Relaxed structures: I4/mmm NbPd3(001) on P-3m1 Pr2O2S(01-11)

4 cells of NbPd3(001) on 2 of Pr2O2S(01-11), with [100] along [2-1-10]; the film is strained by +2.6% and −1.3% in the plane and −0.4% along its normal. The learned potential PET-MAD placed the film on the substrate, for up to three pairs of terminations. DFT then relaxed up to 6 Å on each side of the interface, with the rest of the substrate held and the rest of the film rigid, and the same atoms of each slab alone.

The interface (12 Nb, 24 O, 36 Pd, 24 Pr and 12 S atoms), relaxed in r2SCAN+rVV10:
108
Lattice="3.9969 0 0 0 15.3758 0 0 0 43.2" pbc="T T F"
O 3.994 3.482 7.119
O 1.995 11.17 7.119
S 3.995 0.071 7.724
Pr 1.994 2.394 7.681
S 1.996 7.759 7.724
Pr 3.992 10.082 7.681
Pr 3.994 5.55 8.101
Pr 1.996 13.238 8.101
O 1.998 4.513 8.868
O 3.996 12.2 8.868
O 1.997 1.885 10.036
O 3.995 9.573 10.036
Pr 3.994 0.79 10.784
Pr 1.996 8.478 10.784
S 3.995 6.246 10.979
S 1.996 13.934 10.979
Pr 1.998 4.01 11.175
Pr 3.996 11.698 11.175
O 0 2.922 11.92
O 1.998 10.61 11.92
O 0 0.299 13.182
O 1.998 7.987 13.182
Pr 0 6.911 13.932
Pr 1.998 14.599 13.932
S 1.998 4.675 14.096
S 0 12.363 14.096
Pr 0 2.439 14.261
Pr 1.998 10.127 14.261
O 1.998 1.364 15.011
O 0 9.052 15.011
O 0 6.429 16.273
O 1.998 14.117 16.273
Pr 1.998 5.353 17.022
Pr 0 13.041 17.022
S 0 3.117 17.187
S 1.998 10.805 17.187
Pr 1.998 0.881 17.352
Pr 0 8.569 17.352
O 1.998 7.493 18.102
O 0 15.181 18.102
O 1.94 4.881 19.364
O 0.059 12.569 19.364
Pr 3.942 3.799 20.115
Pr 2.054 11.487 20.115
S 2.001 1.559 20.304
S 3.995 9.247 20.304
Pr 1.917 7.03 20.439
Pr 0.082 14.717 20.439
O 3.899 5.968 21.166
O 2.098 13.655 21.166
O 3.848 3.303 22.427
O 2.149 10.991 22.427
Pr 1.929 2.245 23.259
Pr 0.07 9.933 23.26
Pr 3.637 5.456 23.496
Pr 2.36 13.143 23.495
S 1.679 7.624 23.556
S 0.322 15.312 23.556
O 1.588 4.364 24.287
O 0.413 12.052 24.288
Nb 0.776 0.223 26.121
Nb 1.226 7.91 26.121
Pd 3.012 2.168 26.221
Nb 1.228 4.155 26.227
Pd 2.986 9.856 26.221
Nb 0.774 11.842 26.227
Pd 3.224 6.077 26.383
Pd 2.774 13.765 26.383
Pd 1.006 2.18 28.178
Pd 3.068 4.093 28.242
Pd 0.995 9.868 28.178
Pd 2.931 11.781 28.242
Pd 2.945 0.296 28.268
Pd 1.121 6.051 28.259
Pd 3.054 7.984 28.268
Pd 0.88 13.738 28.259
Pd 0.975 0.284 30.222
Nb 3.003 2.196 30.211
Pd 1.033 4.106 30.212
Nb 3.036 6.039 30.221
Pd 1.027 7.972 30.222
Nb 2.997 9.884 30.211
Pd 0.969 11.794 30.212
Nb 2.963 13.727 30.221
Pd 2.999 0.274 32.181
Pd 1.002 2.195 32.195
Pd 2.999 4.118 32.181
Pd 1.002 6.039 32.195
Pd 2.999 7.962 32.181
Pd 1.002 9.883 32.195
Pd 2.999 11.805 32.181
Pd 1.002 13.727 32.195
Nb 1.003 0.277 34.21
Pd 2.996 2.197 34.187
Nb 1.003 4.121 34.21
Pd 2.996 6.041 34.187
Nb 1.003 7.965 34.21
Pd 2.996 9.885 34.187
Nb 1.003 11.809 34.21
Pd 2.996 13.729 34.187
Pd 3 0.276 36.046
Pd 1.001 2.197 36.042
Pd 3 4.12 36.046
Pd 1.001 6.041 36.042
Pd 3 7.963 36.046
Pd 1.001 9.885 36.042
Pd 3 11.807 36.046
Pd 1.001 13.729 36.042

The strained slab of I4/mmm NbPd3(001) alone (12 Nb and 36 Pd atoms), relaxed in r2SCAN+rVV10:
48
Lattice="3.9969 0 0 0 15.3758 0 0 0 23.04" pbc="T T F"
Pd 3.001 2.196 6.635
Pd 3.001 6.04 6.635
Pd 3.001 9.884 6.635
Pd 3.001 13.728 6.635
Nb 1.004 0.274 6.661
Nb 1.004 4.118 6.661
Nb 1.004 7.961 6.661
Nb 1.004 11.806 6.661
Pd 3.002 0.274 8.61
Pd 1.003 2.196 8.587
Pd 3.002 4.118 8.61
Pd 1.003 6.04 8.587
Pd 3.002 7.962 8.61
Pd 1.003 9.884 8.587
Pd 3.002 11.806 8.61
Pd 1.003 13.728 8.587
Pd 1.004 0.273 10.598
Nb 3.002 2.195 10.618
Pd 1.004 4.117 10.598
Nb 3.002 6.039 10.618
Pd 1.004 7.961 10.598
Nb 3.002 9.883 10.618
Pd 1.004 11.805 10.598
Nb 3.002 13.727 10.618
Pd 3.002 0.273 12.56
Pd 1.004 2.195 12.574
Pd 3.002 4.117 12.56
Pd 1.004 6.039 12.574
Pd 3.002 7.961 12.56
Pd 1.004 9.883 12.574
Pd 3.002 11.805 12.56
Pd 1.004 13.726 12.574
Nb 1.006 0.277 14.589
Pd 2.998 2.197 14.565
Nb 1.006 4.121 14.589
Pd 2.998 6.041 14.565
Nb 1.006 7.964 14.589
Pd 2.998 9.885 14.565
Nb 1.006 11.808 14.589
Pd 2.998 13.729 14.565
Pd 3.003 0.275 16.425
Pd 1.004 2.197 16.421
Pd 3.003 4.119 16.425
Pd 1.004 6.041 16.421
Pd 3.003 7.963 16.425
Pd 1.004 9.885 16.421
Pd 3.003 11.807 16.425
Pd 1.004 13.729 16.421

The interface (12 Nb, 24 O, 36 Pd, 24 Pr and 12 S atoms), relaxed in r2SCAN+rVV10:
108
Lattice="3.9969 0 0 0 15.3758 0 0 0 43.2" pbc="T T F"
O 3.994 3.482 7.105
O 1.995 11.17 7.105
S 3.995 0.071 7.71
Pr 1.994 2.394 7.668
S 1.996 7.759 7.71
Pr 3.992 10.082 7.668
Pr 3.994 5.55 8.087
Pr 1.996 13.238 8.087
O 1.998 4.513 8.854
O 3.996 12.2 8.854
O 1.997 1.885 10.022
O 3.995 9.573 10.022
Pr 3.994 0.79 10.77
Pr 1.996 8.478 10.77
S 3.995 6.246 10.965
S 1.996 13.934 10.965
Pr 1.998 4.01 11.161
Pr 3.996 11.698 11.161
O 0 2.922 11.906
O 1.998 10.61 11.906
O 0 0.299 13.168
O 1.998 7.987 13.168
Pr 0 6.911 13.918
Pr 1.998 14.599 13.918
S 1.998 4.675 14.083
S 0 12.363 14.083
Pr 0 2.439 14.247
Pr 1.998 10.127 14.247
O 1.998 1.364 14.997
O 0 9.052 14.997
O 0 6.429 16.259
O 1.998 14.117 16.259
Pr 1.998 5.353 17.009
Pr 0 13.041 17.009
S 0 3.117 17.173
S 1.998 10.805 17.173
Pr 1.998 0.881 17.338
Pr 0 8.569 17.338
O 1.998 7.493 18.088
O 0 15.181 18.088
O 1.999 4.87 19.341
O 0 12.576 19.357
Pr 0.001 3.779 20.079
Pr 1.999 11.486 20.104
S 1.999 1.534 20.279
S 0 9.251 20.287
Pr 1.999 7.015 20.432
Pr 0 14.709 20.433
O 0.001 5.941 21.135
O 1.999 13.657 21.183
O 0.001 3.239 22.356
O 1.999 10.974 22.396
Pr 1.999 2.221 23.202
Pr 0.001 9.935 23.212
Pr 0.002 5.414 23.433
S 2 7.698 23.458
Pr 1.998 13.126 23.506
S 0.001 0.04 23.686
O 2 4.37 23.977
O 0 12.094 24.117
Pd 1.982 0.009 26.035
Pd 1.982 7.718 25.994
Pd 3.981 1.935 26.064
Pd 1.983 3.89 26.094
Pd 3.981 13.436 26.114
Pd 3.979 9.613 26.213
Pd 1.982 11.504 26.194
Pd 3.978 5.818 26.292
Nb 3.981 0.006 27.955
Pd 1.983 1.932 27.959
Nb 3.981 3.808 28.001
Pd 1.981 5.814 28.036
Pd 1.981 9.569 28.025
Nb 3.98 11.573 28.043
Pd 1.983 13.493 27.997
Nb 3.98 7.713 28.062
Pd 1.982 0.028 30.022
Pd 3.98 1.932 30.003
Pd 1.982 3.846 30.032
Pd 3.98 5.771 30.022
Pd 3.98 9.635 30.026
Pd 1.982 11.556 30.026
Pd 3.98 13.485 30.007
Pd 1.982 7.702 30.066
Pd 3.983 0.016 32.007
Nb 1.98 1.938 31.973
Pd 3.983 3.86 32.007
Nb 1.98 5.782 31.973
Pd 3.983 7.704 32.007
Nb 1.98 9.626 31.973
Pd 3.983 11.548 32.007
Nb 1.98 13.47 31.973
Pd 1.987 0.016 33.989
Pd 3.985 1.937 34.009
Pd 1.987 3.86 33.989
Pd 3.985 5.781 34.009
Pd 1.987 7.704 33.989
Pd 3.985 9.625 34.009
Pd 1.987 11.547 33.989
Pd 3.985 13.469 34.009
Nb 3.984 0.018 35.893
Nb 3.984 3.862 35.893
Nb 3.984 7.706 35.893
Nb 3.984 11.55 35.893
Pd 1.984 1.94 35.969
Pd 1.984 5.784 35.969
Pd 1.984 9.628 35.969
Pd 1.984 13.472 35.969

The strained slab of I4/mmm NbPd3(001) alone (12 Nb and 36 Pd atoms), relaxed in r2SCAN+rVV10:
48
Lattice="3.9969 0 0 0 15.3758 0 0 0 23.04" pbc="T T F"
Pd 3.982 1.914 6.63
Pd 1.984 3.836 6.609
Pd 3.982 5.758 6.63
Pd 1.984 7.679 6.609
Pd 3.982 9.602 6.63
Pd 1.984 11.524 6.609
Pd 3.982 13.446 6.63
Pd 1.984 15.367 6.609
Pd 1.984 1.914 8.457
Nb 3.982 3.836 8.47
Pd 1.984 5.758 8.457
Nb 3.982 7.68 8.47
Pd 1.984 9.602 8.457
Nb 3.982 11.524 8.47
Pd 1.984 13.446 8.457
Nb 3.982 15.368 8.47
Pd 3.982 1.913 10.473
Pd 1.984 3.836 10.495
Pd 3.982 5.757 10.473
Pd 1.984 7.679 10.495
Pd 3.982 9.601 10.473
Pd 1.984 11.523 10.495
Pd 3.982 13.445 10.473
Pd 1.984 15.367 10.495
Nb 1.981 1.913 12.428
Nb 1.981 5.757 12.428
Nb 1.981 9.601 12.428
Nb 1.981 13.445 12.428
Pd 3.985 3.835 12.462
Pd 3.985 7.679 12.462
Pd 3.985 11.523 12.462
Pd 3.985 15.366 12.462
Pd 1.988 3.835 14.443
Pd 1.988 7.679 14.443
Pd 1.988 11.522 14.443
Pd 1.988 15.366 14.443
Pd 3.987 1.912 14.464
Pd 3.987 5.756 14.464
Pd 3.987 9.6 14.464
Pd 3.987 13.444 14.464
Nb 3.985 3.837 16.347
Nb 3.985 7.681 16.347
Nb 3.985 11.525 16.347
Nb 3.985 15.369 16.347
Pd 1.985 1.915 16.424
Pd 1.985 5.759 16.424
Pd 1.985 9.603 16.424
Pd 1.985 13.447 16.424
